Relaxed surfaces of AgPb3 (P4/mmm)

Miller indices refer to the conventional cell with roughly a = 3.5 Å, c = 8.3 Å. A slab's termination, or an adsorbate's site, needn't be the most stable one. Unless it was free, the lattice is the bulk crystal's, which may come from another functional.

A (001) slab (2 Ag and 6 Pb atoms), relaxed in r2SCAN+rVV10 with the first 3 atoms held:
8
Lattice="3.4725 0 0 0 3.4725 0 0 0 29.6178" pbc="T T F"
Pb 0 0 13.548
Pb 1.736 1.736 16.07
Ag 0 0 17.978
Pb 1.736 1.736 7.255
Ag 0 0 9.079
Pb 1.736 1.736 11.007
Pb 1.736 1.736 19.948
Pb 0 0 22.348

A (001) slab (4 Ag and 12 Pb atoms), relaxed in r2SCAN+rVV10:
16
Lattice="3.4725 0 0 0 6.9449 0 0 0 32.1398" pbc="T T F"
Pb 0 0 7.564
Pb 1.736 1.794 9.69
Pb 1.736 5.151 9.69
Ag 0 0 11.487
Ag 0 3.472 11.717
Pb 1.736 1.7 13.528
Pb 1.736 5.245 13.528
Pb 0 3.472 16.017
Pb 0 0 16.123
Pb 1.736 1.773 18.612
Pb 1.736 5.172 18.612
Ag 0 0 20.423
Ag 0 3.472 20.653
Pb 1.736 1.678 22.449
Pb 1.736 5.267 22.449
Pb 0 3.472 24.575

A (103) slab (7 Ag and 21 Pb atoms), relaxed in r2SCAN+rVV10 with the first 12 atoms held:
28
Lattice="3.4725 0 0 0 13.6755 0 0 0 29.3715" pbc="T T F"
Pb 1.736 11.567 11.709
Ag 0 0.45 12.038
Pb 1.736 3.008 12.366
Pb 0 5.965 13.163
Pb 1.736 8.921 13.959
Ag 0 11.48 14.288
Pb 1.736 0.363 14.616
Pb 0 3.32 15.412
Pb 1.736 6.276 16.209
Ag 0 8.835 16.537
Pb 1.736 11.394 16.866
Pb 0 0.675 17.662
Pb 1.736 3.435 7.402
Ag 0 5.859 7.743
Pb 1.736 8.35 7.821
Pb 0 11.205 8.702
Pb 1.736 0.516 9.413
Ag 0 2.995 9.854
Pb 1.736 5.612 10.193
Pb 0 8.605 10.734
Pb 1.736 3.613 18.345
Ag 0 6.122 18.883
Pb 1.736 8.677 19.068
Pb 0 11.746 19.926
Pb 1.736 1.047 20.66
Ag 0 3.575 20.802
Pb 1.736 6.008 21.435
Pb 0 8.911 21.856
